Relaxed point defects in MgB12C2 (Imma)

Each is one defect in a periodic cell, named by the atoms that it adds and removes. Nearby atoms may have rearranged, and its site needn't be the most stable one. Unless it was free, the lattice is the bulk crystal's, which may come from another functional.

One B vacancy (B95C16Mg8, charge +3), loosely relaxed in r2SCAN:
119
Lattice="-5.603 0 -7.9157 -5.603 0 7.9157 0 9.8023 0" pbc="T T T"
B -5.606 8.185 -7.804
B -5.604 6.532 -7.71
B -6.515 5.525 -6.612
B -4.692 5.527 -6.614
B -5.603 3.993 -6.448
B -7.433 9.204 -5.267
B -3.774 9.209 -5.266
B -7.503 5.515 -5.211
B -3.703 5.518 -5.209
Mg -5.603 7.323 -5.019
C -5.603 3.239 -4.831
C -5.605 1.746 -4.696
B -6.917 0.877 -4.384
B -4.29 0.88 -4.385
B -6.967 4.062 -4.35
B -4.24 4.065 -4.35
B -8.41 1.644 -3.818
B -2.798 1.646 -3.819
B -8.414 3.263 -3.775
B -2.793 3.264 -3.774
B -6.922 8.965 -3.566
B -4.286 8.968 -3.567
B -6.945 5.733 -3.535
B -4.262 5.736 -3.534
C -5.605 6.487 -2.927
C -5.603 8.21 -2.939
B -7.484 0.631 -2.704
B -3.725 0.632 -2.702
B -7.504 4.273 -2.673
B -3.704 4.276 -2.671
B -1.889 4.273 -2.671
Mg -5.607 2.53 -2.566
B -8.38 8.867 -2.553
B -2.828 8.869 -2.554
B -8.409 5.816 -2.51
B -2.797 5.817 -2.51
B -5.603 5.826 -1.427
B -5.604 8.874 -1.446
B -6.51 0.619 -1.278
B -4.695 0.618 -1.279
B -4.691 4.287 -1.25
B -10.3 4.245 -1.236
B -0.905 4.243 -1.234
B -6.515 4.286 -1.249
Mg -8.374 2.525 -1.131
Mg -2.83 2.525 -1.129
C -8.403 6.479 -1.016
C -2.803 6.48 -1.014
C -8.394 8.192 -1.043
C -2.815 8.194 -1.044
B -9.733 8.924 -0.48
B -1.478 8.927 -0.477
B -9.745 5.729 -0.39
B -7.06 5.734 -0.403
B -4.147 5.734 -0.401
B -1.462 5.729 -0.389
B -7.061 8.958 -0.425
B -4.147 8.958 -0.424
B -5.604 1.639 -0.17
B -5.603 3.266 -0.152
B -5.604 6.538 0.176
B -5.605 8.161 0.165
B -9.649 0.834 0.305
B -1.558 0.834 0.304
B -7.066 0.82 0.394
B -4.144 0.82 0.395
B -9.741 4.054 0.442
B -7.062 4.066 0.426
B -4.146 4.066 0.427
B -1.465 4.053 0.443
C -8.438 1.622 0.993
C -2.773 1.62 0.994
C -8.409 3.307 1.034
C -2.799 3.306 1.032
Mg -8.317 7.293 1.098
Mg -2.891 7.294 1.1
B -10.288 9.154 1.187
B -0.921 9.153 1.191
B -6.51 5.521 1.282
B -4.699 5.522 1.281
B -6.518 9.178 1.264
B -4.693 9.176 1.263
B -5.605 0.923 1.434
B -5.604 3.977 1.448
B -8.431 0.94 2.492
B -2.775 0.937 2.492
B -8.397 3.973 2.538
B -2.81 3.971 2.537
B -7.496 5.521 2.7
B -3.709 5.521 2.701
B -7.534 9.191 2.654
B -3.674 9.187 2.656
Mg -5.6 7.311 2.849
C -5.603 1.589 2.923
C -5.603 3.311 2.938
B -6.95 0.839 3.522
B -4.258 0.837 3.523
B -6.941 4.066 3.557
B -4.266 4.065 3.557
B -8.408 6.537 3.796
B -2.798 6.536 3.795
B -8.437 8.167 3.757
B -2.77 8.165 3.757
B -6.959 8.965 4.339
B -4.248 8.962 4.338
B -6.943 5.733 4.381
B -4.263 5.732 4.381
C -5.604 8.192 4.933
Mg -5.605 2.493 4.995
C -5.603 6.479 4.986
B -7.524 0.621 5.187
B -3.683 0.618 5.19
B -3.716 4.272 5.246
B -5.606 8.872 6.412
B -5.603 5.812 6.492
B -6.488 0.616 6.576
B -4.721 0.617 6.577
B -5.606 1.561 7.71
B -5.602 3.211 7.841

One B vacancy (B95C16Mg8, charge -3), loosely relaxed in r2SCAN:
119
Lattice="-5.603 0 -7.9157 -5.603 0 7.9157 0 9.8023 0" pbc="T T T"
B -5.606 6.542 -7.753
B -5.609 8.169 -7.75
B -5.603 0.922 -6.476
B -5.605 3.982 -6.483
B -7.495 5.527 -5.231
B -3.706 5.537 -5.233
B -7.501 9.178 -5.222
B -3.706 9.187 -5.222
C -5.594 1.595 -4.974
C -5.599 3.313 -4.971
Mg -5.584 7.39 -5.025
B -4.221 0.857 -4.383
B -6.938 4.056 -4.361
B -4.256 4.059 -4.365
B -6.945 0.832 -4.349
B -2.743 1.648 -3.871
B -8.405 1.633 -3.78
B -8.401 3.26 -3.787
B -2.78 3.27 -3.818
B -4.255 5.728 -3.551
B -6.942 5.727 -3.549
B -6.949 8.97 -3.54
B -4.261 9.031 -3.51
C -5.599 6.486 -2.943
C -5.607 8.242 -2.931
B -7.513 0.619 -2.662
B -3.663 0.743 -2.724
Mg -5.485 2.139 -2.674
B -7.496 4.266 -2.684
B -3.7 4.264 -2.687
B -8.404 5.812 -2.524
B -2.797 5.816 -2.53
B -8.409 8.884 -2.522
B -2.821 8.946 -2.51
B -5.598 5.817 -1.439
B -5.605 8.933 -1.414
B -10.299 0.629 -1.269
B -0.905 0.641 -1.277
B -10.299 4.273 -1.276
B -6.499 4.268 -1.272
B -4.693 4.28 -1.28
B -0.906 4.272 -1.279
B -6.535 0.627 -1.246
Mg -8.276 2.373 -1.091
Mg -3.222 2.179 -1.035
C -8.409 6.484 -1.024
C -2.794 6.49 -1.034
C -8.418 8.21 -1.022
C -2.797 8.242 -1.027
B -9.75 5.735 -0.411
B -7.056 5.73 -0.417
B -4.144 5.735 -0.42
B -1.459 5.733 -0.415
B -9.753 8.966 -0.411
B -7.054 8.96 -0.425
B -4.156 9.02 -0.421
B -1.462 8.979 -0.416
B -5.574 1.596 -0.192
B -5.597 3.24 -0.161
B -5.6 8.166 0.148
B -5.603 6.544 0.155
B -9.748 0.839 0.409
B -7.053 0.843 0.404
B -4.169 0.79 0.426
B -1.462 0.849 0.416
B -9.75 4.065 0.403
B -7.053 4.065 0.407
B -4.144 4.069 0.407
B -1.463 4.057 0.401
C -8.409 1.585 1.013
C -8.406 3.319 1.015
C -2.799 3.311 1.022
Mg -2.911 7.427 1.037
C -2.795 1.578 1.058
Mg -8.336 7.407 1.081
B -10.302 5.532 1.267
B -6.505 5.533 1.264
B -4.697 5.53 1.265
B -0.91 5.528 1.268
B -10.302 9.177 1.272
B -6.517 9.155 1.267
B -4.686 9.16 1.268
B -0.911 9.182 1.271
B -5.598 0.916 1.415
B -5.6 3.984 1.427
B -8.38 0.911 2.492
B -2.796 0.92 2.54
B -8.4 4 2.514
B -2.798 3.982 2.522
B -3.705 5.53 2.685
B -7.496 5.551 2.677
B -7.496 9.178 2.682
B -3.711 9.176 2.695
Mg -5.613 7.412 2.836
C -5.586 1.582 2.932
C -5.597 3.319 2.935
B -6.923 0.828 3.51
B -6.941 4.088 3.536
B -4.256 4.066 3.549
B -4.26 0.839 3.552
B -2.799 6.538 3.791
B -8.407 6.555 3.79
B -8.417 8.186 3.81
B -2.802 8.164 3.798
B -6.946 5.745 4.36
B -4.257 5.735 4.363
B -6.954 8.982 4.366
B -4.258 8.967 4.369
C -5.601 6.492 4.973
C -5.609 8.221 4.979
Mg -5.702 2.431 5.058
B -3.723 0.625 5.224
B -7.491 0.653 5.199
B -7.496 4.273 5.222
B -3.708 4.27 5.23
B -5.603 5.816 6.48
B -5.608 8.895 6.482
B -5.605 3.264 7.745
B -5.602 1.639 7.75

One B vacancy (B95C16Mg8, charge -2, atomic moments summing to 0.6 μB), loosely relaxed in r2SCAN:
119
Lattice="-5.603 0 -7.9157 -5.603 0 7.9157 0 9.8023 0" pbc="T T T"
B -5.603 8.163 -7.759
B -5.603 6.537 -7.746
B -5.602 0.912 -6.486
B -5.603 3.978 -6.474
B -7.496 5.521 -5.222
B -3.707 5.521 -5.221
Mg -5.6 7.361 -5.051
C -5.602 1.576 -4.98
C -5.602 3.305 -4.966
B -6.955 0.82 -4.375
B -4.251 0.82 -4.374
B -6.946 4.056 -4.356
B -4.26 4.056 -4.356
B -8.403 1.623 -3.796
B -2.803 1.624 -3.796
B -8.405 3.252 -3.782
B -2.801 3.252 -3.782
B -6.951 8.957 -3.562
B -4.254 8.958 -3.562
B -6.946 5.726 -3.539
B -4.26 5.725 -3.539
C -5.603 6.478 -2.934
C -5.603 8.22 -2.944
Mg -5.606 2.356 -2.801
B -7.496 0.596 -2.695
B -3.711 0.595 -2.693
B -9.309 4.265 -2.675
B -7.498 4.261 -2.675
B -3.709 4.262 -2.673
B -1.898 4.264 -2.676
B -8.402 5.81 -2.516
B -2.803 5.81 -2.516
B -8.407 8.874 -2.54
B -2.798 8.874 -2.54
B -5.603 5.819 -1.424
B -5.602 8.956 -1.449
B -10.294 0.625 -1.279
B -0.91 0.626 -1.278
B -6.502 0.718 -1.283
B -4.702 0.717 -1.283
B -10.297 4.268 -1.264
B -6.5 4.256 -1.252
B -4.705 4.255 -1.254
B -0.907 4.267 -1.262
Mg -8.236 2.363 -1.063
Mg -2.966 2.363 -1.062
C -8.405 6.48 -1.017
C -2.799 6.479 -1.017
C -8.403 8.225 -1.033
C -2.802 8.225 -1.033
B -9.747 5.731 -0.401
B -7.057 5.734 -0.403
B -4.148 5.733 -0.403
B -1.458 5.731 -0.401
B -9.748 8.965 -0.422
B -7.058 9.027 -0.428
B -4.147 9.028 -0.428
B -1.457 8.965 -0.422
B -5.602 3.238 -0.124
B -5.603 8.199 0.146
B -5.603 6.555 0.169
B -9.748 0.838 0.405
B -1.457 0.838 0.405
B -7.028 0.91 0.384
B -4.177 0.91 0.384
B -7.057 4.047 0.427
B -4.149 4.047 0.427
B -9.747 4.061 0.417
B -1.458 4.061 0.417
C -8.42 1.586 1.028
C -2.786 1.586 1.028
C -8.414 3.312 1.033
C -2.792 3.312 1.033
Mg -8.319 7.417 1.067
Mg -2.892 7.417 1.068
B -6.508 9.231 1.243
B -4.7 9.229 1.242
B -10.3 5.527 1.278
B -6.507 5.526 1.279
B -4.7 5.528 1.277
B -0.907 5.526 1.28
B -10.298 9.171 1.258
B -0.909 9.172 1.26
B -5.602 0.985 1.39
B -5.603 3.961 1.449
B -8.402 0.916 2.513
B -2.804 0.916 2.513
B -8.406 3.976 2.531
B -2.799 3.976 2.531
B -7.498 5.521 2.692
B -3.705 5.522 2.693
B -9.305 9.165 2.675
B -7.485 9.179 2.666
B -3.719 9.178 2.668
B -1.899 9.166 2.673
Mg -5.599 7.419 2.83
C -5.602 1.582 2.949
C -5.602 3.312 2.961
B -6.943 0.834 3.538
B -4.262 0.835 3.538
B -6.946 4.064 3.561
B -4.26 4.063 3.561
B -8.403 6.53 3.795
B -2.802 6.53 3.794
B -8.399 8.155 3.777
B -2.806 8.155 3.777
B -6.946 5.728 4.372
B -4.259 5.728 4.373
B -6.948 8.961 4.355
B -4.258 8.961 4.356
C -5.603 6.483 4.979
C -5.603 8.211 4.972
Mg -5.606 2.422 5.06
B -7.504 0.616 5.217
B -3.703 0.616 5.218
B -5.603 5.812 6.488
B -5.603 8.883 6.472
B -5.602 1.634 7.742
B -5.602 3.26 7.755

One C vacancy (B96C15Mg8, charge +2), relaxed in r2SCAN:
119
Lattice="-5.603 0 -7.9157 -5.603 0 7.9157 0 9.8023 0" pbc="T T T"
B -5.604 6.538 -7.779
B -5.604 8.153 -7.787
B -5.604 0.773 -6.538
B -5.604 4.05 -6.508
B -7.486 9.128 -5.238
B -3.719 9.128 -5.237
Mg -5.6 7.317 -5.059
C -5.603 3.723 -4.969
B -6.917 0.714 -4.358
B -4.288 0.716 -4.358
B -6.979 4.121 -4.346
B -4.228 4.121 -4.347
B -8.341 1.641 -3.813
B -2.865 1.642 -3.812
B -8.393 3.269 -3.795
B -2.812 3.27 -3.795
B -6.955 5.76 -3.527
B -4.252 5.76 -3.529
B -6.936 8.918 -3.539
B -4.27 8.92 -3.54
C -5.604 6.488 -2.933
C -5.603 8.182 -2.925
Mg -5.605 2.469 -2.814
B -9.278 0.642 -2.687
B -7.459 0.615 -2.685
B -3.749 0.616 -2.683
B -1.929 0.645 -2.688
B -7.504 4.287 -2.674
B -3.704 4.289 -2.673
B -8.416 5.824 -2.513
B -2.792 5.825 -2.513
B -8.399 8.876 -2.519
B -2.807 8.878 -2.518
B -5.603 5.814 -1.431
B -5.603 8.866 -1.425
B -10.293 0.641 -1.266
B -6.501 0.612 -1.261
B -4.704 0.612 -1.262
B -0.91 0.642 -1.266
B -10.299 4.27 -1.272
B -6.509 4.273 -1.265
B -4.697 4.274 -1.267
B -0.906 4.27 -1.271
Mg -8.384 2.465 -1.079
Mg -2.817 2.467 -1.079
C -8.401 6.495 -1.026
C -2.804 6.494 -1.025
C -8.404 8.21 -1.025
C -2.802 8.21 -1.025
B -9.744 5.745 -0.428
B -7.062 5.733 -0.411
B -4.144 5.733 -0.412
B -1.462 5.746 -0.428
B -9.743 8.959 -0.427
B -7.063 8.961 -0.405
B -4.144 8.961 -0.405
B -1.464 8.96 -0.428
B -5.603 1.631 -0.163
B -5.603 3.256 -0.165
B -5.603 6.535 0.168
B -5.604 8.159 0.178
B -9.735 0.825 0.417
B -7.065 0.827 0.414
B -4.141 0.827 0.414
B -1.472 0.825 0.417
B -9.739 4.083 0.409
B -7.061 4.063 0.414
B -4.145 4.062 0.413
B -1.468 4.084 0.409
C -8.412 1.585 1.021
C -2.796 1.585 1.022
C -8.413 3.316 1.024
C -2.795 3.315 1.024
Mg -8.35 7.344 1.074
Mg -2.862 7.344 1.075
B -10.284 5.561 1.25
B -6.507 5.524 1.27
B -4.701 5.524 1.268
B -0.924 5.561 1.251
B -10.293 9.116 1.252
B -0.915 9.117 1.253
B -6.513 9.173 1.279
B -4.696 9.172 1.277
B -5.603 0.916 1.441
B -5.603 3.974 1.435
B -8.442 0.923 2.51
B -2.764 0.921 2.51
B -8.395 3.993 2.512
B -2.811 3.993 2.512
B -7.48 5.531 2.688
B -3.725 5.531 2.69
B -9.283 5.553 2.673
B -1.922 5.552 2.672
B -7.513 9.179 2.685
B -3.692 9.176 2.686
C -5.602 1.593 2.936
C -5.603 3.307 2.936
Mg -5.6 7.344 2.863
B -6.966 0.845 3.549
B -4.24 0.843 3.549
B -6.942 4.062 3.546
B -4.264 4.06 3.546
B -8.389 6.535 3.793
B -2.817 6.535 3.792
B -8.397 8.157 3.799
B -2.809 8.156 3.799
B -6.94 5.736 4.371
B -4.267 5.734 4.372
B -6.958 8.979 4.367
B -4.248 8.978 4.367
Mg -5.605 2.459 5.038
C -5.603 6.493 4.975
C -5.604 8.229 4.966
B -7.501 4.266 5.228
B -3.706 4.265 5.23
B -5.603 5.818 6.469
B -5.603 8.896 6.462
B -5.603 1.644 7.79
B -5.603 3.272 7.764

One C vacancy (B96C15Mg8, charge -2), loosely relaxed in r2SCAN:
119
Lattice="-5.603 0 -7.9157 -5.603 0 7.9157 0 9.8023 0" pbc="T T T"
B -5.598 6.541 -7.774
B -5.6 8.153 -7.767
B -4.749 9.16 -6.6
B -5.606 4.02 -6.445
B -5.82 0.816 -6.345
B -3.727 9.189 -5.17
Mg -5.595 7.337 -5.04
C -5.593 3.62 -4.947
B -6.815 0.724 -4.725
B -6.922 4.16 -4.371
B -4.269 4.155 -4.358
B -4.221 0.773 -4.209
B -8.311 1.631 -3.883
B -8.376 3.266 -3.82
B -2.8 3.274 -3.778
B -2.774 1.635 -3.735
B -6.938 8.947 -3.586
B -6.967 5.77 -3.542
B -4.23 5.772 -3.536
B -4.22 8.96 -3.498
Mg -5.604 2.286 -3.33
C -5.598 6.498 -2.933
C -5.596 8.203 -2.932
B -7.429 0.619 -2.764
B -9.252 0.656 -2.696
B -7.499 4.283 -2.694
B -3.699 4.296 -2.686
B -3.639 0.6 -2.619
B -8.406 5.822 -2.52
B -2.793 5.832 -2.519
B -8.395 8.896 -2.537
B -2.765 8.868 -2.494
B -5.604 5.813 -1.438
B -5.607 8.882 -1.439
B -6.493 0.628 -1.306
B -4.685 0.618 -1.256
B -10.298 4.258 -1.263
B -6.508 4.271 -1.282
B -4.699 4.271 -1.283
B -0.9 4.266 -1.263
B -10.28 0.652 -1.216
Mg -2.852 2.448 -1.116
Mg -8.342 2.454 -1.092
C -8.404 6.492 -1.021
C -2.798 6.481 -1.02
C -8.408 8.23 -1.022
C -2.802 8.192 -1.013
B -9.744 5.738 -0.406
B -7.061 5.733 -0.413
B -4.149 5.73 -0.414
B -1.458 5.738 -0.405
B -1.459 8.941 -0.439
B -9.751 8.981 -0.374
B -7.069 8.976 -0.423
B -4.158 8.956 -0.397
B -5.619 1.634 -0.173
B -5.606 3.259 -0.173
B -5.609 6.537 0.162
B -5.624 8.161 0.167
B -7.087 0.836 0.407
B -4.178 0.821 0.407
B -1.508 0.784 0.375
B -9.756 4.075 0.428
B -7.063 4.066 0.411
B -4.15 4.066 0.406
B -1.452 4.073 0.423
B -9.804 0.849 0.511
C -2.838 1.556 0.983
C -8.414 3.322 1.038
C -2.806 3.311 1.017
C -8.435 1.593 1.058
Mg -2.805 7.333 1.083
Mg -8.419 7.367 1.093
B -0.975 9.086 1.229
B -6.506 5.528 1.27
B -4.706 5.528 1.268
B -10.285 5.568 1.259
B -0.92 5.567 1.26
B -6.54 9.175 1.267
B -4.738 9.164 1.28
B -5.625 0.916 1.431
B -5.605 3.981 1.427
B -2.817 0.867 2.467
B -8.408 4.006 2.535
B -2.792 4.001 2.518
B -8.448 0.937 2.581
B -1.973 9.073 2.633
B -7.483 5.544 2.688
B -3.716 5.539 2.683
B -9.273 5.583 2.684
B -1.925 5.581 2.676
B -3.767 9.15 2.7
B -7.514 9.188 2.697
C -5.596 1.595 2.932
C -5.602 3.32 2.936
Mg -5.596 7.356 2.884
B -4.234 0.848 3.537
B -4.252 4.06 3.548
B -6.935 0.837 3.567
B -6.944 4.073 3.556
B -2.834 6.544 3.809
B -8.367 6.558 3.807
B -8.373 8.17 3.819
B -2.825 8.153 3.808
B -6.93 5.745 4.376
B -4.266 5.727 4.375
B -6.926 8.973 4.381
B -4.254 8.969 4.377
C -5.592 6.487 4.988
C -5.58 8.221 4.996
Mg -5.598 2.444 5.06
B -7.491 4.284 5.232
B -3.704 4.254 5.227
B -7.442 0.618 5.254
B -5.596 5.808 6.481
B -5.579 8.889 6.487
B -6.479 0.619 6.659
B -5.645 1.629 7.832
B -5.612 3.259 7.777

One C vacancy (B96C15Mg8, charge -1, atomic moments summing to 0.6 μB), loosely relaxed in r2SCAN:
119
Lattice="-5.603 0 -7.9157 -5.603 0 7.9157 0 9.8023 0" pbc="T T T"
B -5.6 6.538 -7.774
B -5.601 8.15 -7.774
B -4.736 9.143 -6.612
B -5.765 0.79 -6.351
B -5.603 4.011 -6.437
B -3.708 9.154 -5.198
Mg -5.594 7.301 -5.052
C -5.594 3.588 -4.934
B -6.864 0.707 -4.607
B -6.922 4.157 -4.366
B -4.273 4.154 -4.36
B -4.198 0.737 -4.27
B -8.327 1.64 -3.865
B -2.791 1.644 -3.763
B -8.378 3.272 -3.815
B -2.807 3.279 -3.788
B -6.939 8.937 -3.593
B -6.967 5.769 -3.542
B -4.233 5.77 -3.539
B -4.231 8.938 -3.515
Mg -5.594 2.347 -3.225
C -5.6 6.499 -2.934
C -5.598 8.199 -2.938
B -7.429 0.626 -2.762
B -9.261 0.656 -2.694
B -7.502 4.287 -2.694
B -3.7 4.295 -2.688
B -3.673 0.609 -2.642
B -8.408 5.824 -2.52
B -2.795 5.831 -2.519
B -8.39 8.899 -2.535
B -2.779 8.874 -2.503
B -5.603 5.814 -1.44
B -5.608 8.881 -1.44
B -6.497 0.628 -1.301
B -4.697 0.62 -1.265
B -10.3 4.26 -1.261
B -6.507 4.27 -1.282
B -4.698 4.27 -1.283
B -0.902 4.265 -1.26
B -10.287 0.649 -1.221
B -0.888 0.631 -1.25
Mg -8.356 2.476 -1.087
Mg -2.836 2.474 -1.1
C -8.405 6.492 -1.023
C -2.8 6.486 -1.022
C -8.408 8.228 -1.025
C -2.803 8.2 -1.019
B -9.746 5.738 -0.408
B -7.06 5.733 -0.415
B -4.148 5.731 -0.416
B -1.459 5.738 -0.405
B -1.461 8.946 -0.431
B -9.752 8.979 -0.386
B -7.069 8.975 -0.422
B -4.154 8.959 -0.405
B -5.615 1.635 -0.173
B -5.605 3.26 -0.173
B -5.607 6.537 0.16
B -5.62 8.161 0.164
B -7.084 0.833 0.403
B -4.168 0.824 0.405
B -1.496 0.796 0.403
B -9.757 4.075 0.43
B -7.061 4.066 0.41
B -4.148 4.065 0.408
B -1.452 4.076 0.428
B -9.79 0.842 0.498
C -8.428 1.593 1.048
C -2.83 1.566 0.995
C -8.413 3.322 1.036
C -2.803 3.313 1.023
Mg -8.405 7.342 1.083
Mg -2.815 7.322 1.078
B -0.961 9.085 1.237
B -6.505 5.527 1.269
B -4.704 5.528 1.266
B -10.287 5.563 1.261
B -0.92 5.563 1.262
B -6.53 9.175 1.266
B -4.728 9.166 1.273
B -5.62 0.917 1.43
B -5.604 3.981 1.428
B -2.811 0.889 2.48
B -8.409 4.007 2.532
B -2.791 4.005 2.52
B -8.423 0.927 2.551
B -1.962 9.081 2.642
B -7.484 5.542 2.687
B -3.716 5.539 2.685
B -9.275 5.581 2.683
B -1.925 5.58 2.678
B -7.502 9.181 2.693
B -3.748 9.16 2.692
C -5.6 1.598 2.931
C -5.601 3.32 2.935
Mg -5.598 7.341 2.882
B -4.244 0.849 3.544
B -4.254 4.064 3.548
B -6.938 0.84 3.562
B -6.944 4.072 3.553
B -2.836 6.546 3.808
B -8.369 6.555 3.806
B -8.37 8.165 3.815
B -2.838 8.155 3.805
B -6.932 5.741 4.376
B -4.268 5.729 4.374
B -6.931 8.978 4.381
B -4.258 8.983 4.377
C -5.596 6.487 4.987
C -5.588 8.226 4.988
Mg -5.601 2.468 5.057
B -7.471 0.632 5.249
B -7.494 4.279 5.232
B -3.705 4.26 5.228
B -5.6 5.808 6.48
B -5.589 8.893 6.483
B -5.634 1.632 7.838
B -5.611 3.261 7.783

One interstitial B atom (B97C16Mg8, charge +1), loosely relaxed in r2SCAN:
121
Lattice="-5.603 0 -7.9157 -5.603 0 7.9157 0 9.8023 0" pbc="T T T"
B -5.611 6.532 -7.754
B -5.611 8.173 -7.753
B -5.611 0.935 -6.492
B -5.611 3.966 -6.492
Mg -5.231 7.352 -5.484
C -5.608 1.598 -4.987
C -5.606 3.302 -4.985
B -6.948 0.847 -4.389
B -4.272 0.841 -4.373
B -6.946 4.053 -4.387
B -4.272 4.061 -4.371
B -6.678 7.351 -3.953
B -8.412 1.64 -3.793
B -2.812 1.638 -3.792
B -8.412 3.261 -3.792
B -2.812 3.262 -3.789
B -4.269 5.723 -3.558
B -4.268 8.977 -3.557
B -6.967 5.649 -3.53
B -6.969 9.05 -3.529
Mg -5.584 2.45 -2.859
C -5.59 6.468 -2.902
C -5.59 8.231 -2.902
B -3.721 0.625 -2.686
B -1.908 0.626 -2.691
B -7.516 0.65 -2.662
B -7.517 4.249 -2.661
B -3.72 4.275 -2.685
B -1.907 4.274 -2.69
B -8.428 5.775 -2.482
B -2.814 5.82 -2.524
B -8.428 8.925 -2.483
B -2.815 8.882 -2.525
B -5.624 5.81 -1.396
B -5.623 8.896 -1.396
B -6.514 0.635 -1.254
B -4.706 0.626 -1.264
B -0.916 0.631 -1.279
B -6.513 4.267 -1.251
B -4.706 4.277 -1.264
B -0.917 4.27 -1.276
Mg -8.426 2.45 -1.079
Mg -2.798 2.451 -1.088
C -8.41 6.483 -1.015
C -2.812 6.49 -1.026
C -8.408 8.22 -1.013
C -2.813 8.214 -1.024
B -9.755 5.728 -0.417
B -7.065 5.726 -0.395
B -4.15 5.742 -0.404
B -1.468 5.726 -0.419
B -9.754 8.974 -0.416
B -7.066 8.981 -0.394
B -4.15 8.964 -0.405
B -1.47 8.977 -0.418
B -5.606 1.64 -0.155
B -5.605 3.262 -0.153
B -5.61 6.541 0.186
B -5.61 8.165 0.187
B -9.752 0.846 0.397
B -7.066 0.842 0.422
B -4.15 0.835 0.415
B -1.47 0.845 0.4
B -9.753 4.053 0.399
B -7.064 4.06 0.424
B -4.151 4.068 0.417
B -1.469 4.055 0.402
C -8.41 1.593 1.021
C -2.814 1.594 1.018
C -8.408 3.308 1.022
C -2.814 3.308 1.021
Mg -8.234 7.351 1.062
Mg -2.701 7.351 1.078
B -10.294 5.489 1.242
B -10.295 9.213 1.242
B -6.508 5.521 1.286
B -4.693 5.532 1.277
B -0.918 5.496 1.256
B -6.508 9.185 1.287
B -4.694 9.174 1.278
B -0.918 9.207 1.255
B -5.604 0.92 1.447
B -5.603 3.981 1.446
B -8.412 0.924 2.52
B -2.826 0.935 2.52
B -8.411 3.976 2.52
B -2.824 3.964 2.52
B -9.31 5.511 2.675
B -7.503 5.521 2.69
B -3.679 5.542 2.681
B -1.889 5.492 2.656
B -9.31 9.191 2.675
B -7.504 9.181 2.691
B -3.68 9.162 2.682
B -1.891 9.212 2.655
C -5.607 1.585 2.945
C -5.607 3.318 2.945
Mg -5.589 7.352 2.863
B -6.955 0.835 3.549
B -4.26 0.836 3.549
B -6.954 4.065 3.55
B -4.261 4.065 3.55
B -8.418 6.537 3.783
B -2.764 6.518 3.833
B -8.419 8.163 3.784
B -2.763 8.183 3.836
B -6.953 5.735 4.367
B -4.256 5.748 4.386
B -6.955 8.965 4.368
B -4.254 8.953 4.389
C -5.608 6.493 4.978
C -5.608 8.209 4.979
Mg -5.625 2.45 5.057
B -3.729 0.644 5.23
B -3.73 4.255 5.231
B -5.611 5.82 6.478
B -5.611 8.884 6.476
B -4.71 0.632 6.636
B -4.713 4.269 6.639
B -5.613 1.641 7.733
B -5.614 3.259 7.736

One interstitial B atom (B97C16Mg8, charge +3), loosely relaxed in r2SCAN:
121
Lattice="-5.603 0 -7.9157 -5.603 0 7.9157 0 9.8023 0" pbc="T T T"
B -5.612 8.166 -7.769
B -5.597 6.544 -7.747
B -5.738 0.922 -6.578
B -5.603 3.999 -6.494
B -4.203 1.031 -5.939
B -7.496 5.521 -5.234
B -3.708 5.536 -5.229
B -7.489 9.165 -5.247
B -3.706 9.17 -5.223
C -5.533 1.656 -5.037
C -5.581 3.326 -4.988
Mg -5.678 7.252 -5.032
B -6.926 0.802 -4.398
B -6.946 4.061 -4.376
B -4.249 4.076 -4.366
B -4.235 0.829 -4.235
B -8.375 1.645 -3.814
B -8.399 3.267 -3.8
B -2.792 3.277 -3.784
B -2.76 1.654 -3.725
B -6.927 8.959 -3.557
B -6.943 5.734 -3.547
B -4.26 5.742 -3.544
B -4.266 8.949 -3.518
C -5.601 6.489 -2.935
C -5.601 8.207 -2.929
Mg -5.639 2.564 -2.762
B -7.474 0.633 -2.701
B -1.89 0.623 -2.664
B -7.495 4.284 -2.697
B -3.708 4.284 -2.685
B -3.695 0.626 -2.625
B -8.403 5.825 -2.527
B -2.801 5.832 -2.521
B -8.389 8.882 -2.534
B -2.802 8.873 -2.504
B -5.603 5.829 -1.435
B -5.614 8.886 -1.428
B -6.53 0.636 -1.261
B -10.297 4.285 -1.277
B -6.512 4.288 -1.265
B -4.696 4.286 -1.266
B -0.907 4.291 -1.273
B -4.719 0.636 -1.247
Mg -8.368 2.565 -1.199
Mg -2.82 2.542 -1.087
C -8.406 6.493 -1.035
C -2.802 6.496 -1.024
C -8.402 8.209 -1.027
C -2.812 8.208 -1.012
B -9.746 5.743 -0.42
B -7.063 5.74 -0.418
B -4.146 5.742 -0.414
B -1.46 5.749 -0.415
B -9.739 8.95 -0.442
B -7.077 8.964 -0.404
B -4.157 8.974 -0.401
B -1.469 8.955 -0.427
B -5.608 3.269 -0.161
B -5.631 1.647 -0.149
B -5.607 6.541 0.167
B -5.612 8.165 0.176
B -9.768 0.827 0.271
B -1.521 0.826 0.348
B -7.079 0.803 0.435
B -4.161 0.842 0.418
B -9.756 4.074 0.404
B -7.06 4.064 0.413
B -4.148 4.073 0.414
B -1.462 4.074 0.408
C -2.812 1.599 1.005
C -8.424 3.325 1.03
C -2.805 3.316 1.017
C -8.474 1.655 1.072
Mg -8.329 7.252 1.068
Mg -2.858 7.307 1.093
B -0.931 9.161 1.249
B -10.296 5.536 1.266
B -6.511 5.525 1.27
B -4.699 5.53 1.267
B -0.91 5.533 1.266
B -10.301 9.172 1.262
B -6.515 9.168 1.286
B -4.703 9.179 1.277
B -5.604 3.984 1.438
B -5.611 0.924 1.454
B -2.79 0.921 2.501
B -8.402 4 2.531
B -2.801 3.98 2.513
B -8.27 0.923 2.617
B -7.491 5.534 2.687
B -3.705 5.525 2.684
B -7.473 9.161 2.705
B -3.698 9.174 2.678
C -5.601 3.314 2.934
Mg -5.545 7.309 2.86
C -5.588 1.596 2.95
B -4.239 0.838 3.536
B -6.938 4.076 3.546
B -4.258 4.069 3.539
B -6.883 0.827 3.605
B -8.407 6.542 3.783
B -2.797 6.536 3.783
B -8.395 8.164 3.809
B -2.789 8.16 3.781
B -6.94 5.747 4.366
B -4.258 5.735 4.365
B -6.935 8.954 4.382
B -4.243 8.967 4.356
Mg -5.582 2.539 5.041
C -5.598 6.496 4.974
C -5.593 8.208 4.97
B -3.682 0.631 5.202
B -7.494 4.291 5.227
B -3.708 4.281 5.219
B -5.601 5.833 6.475
B -5.601 8.875 6.458
B -6.513 0.623 6.617
B -4.708 0.626 6.578
B -5.643 1.653 7.677
B -5.609 3.276 7.74
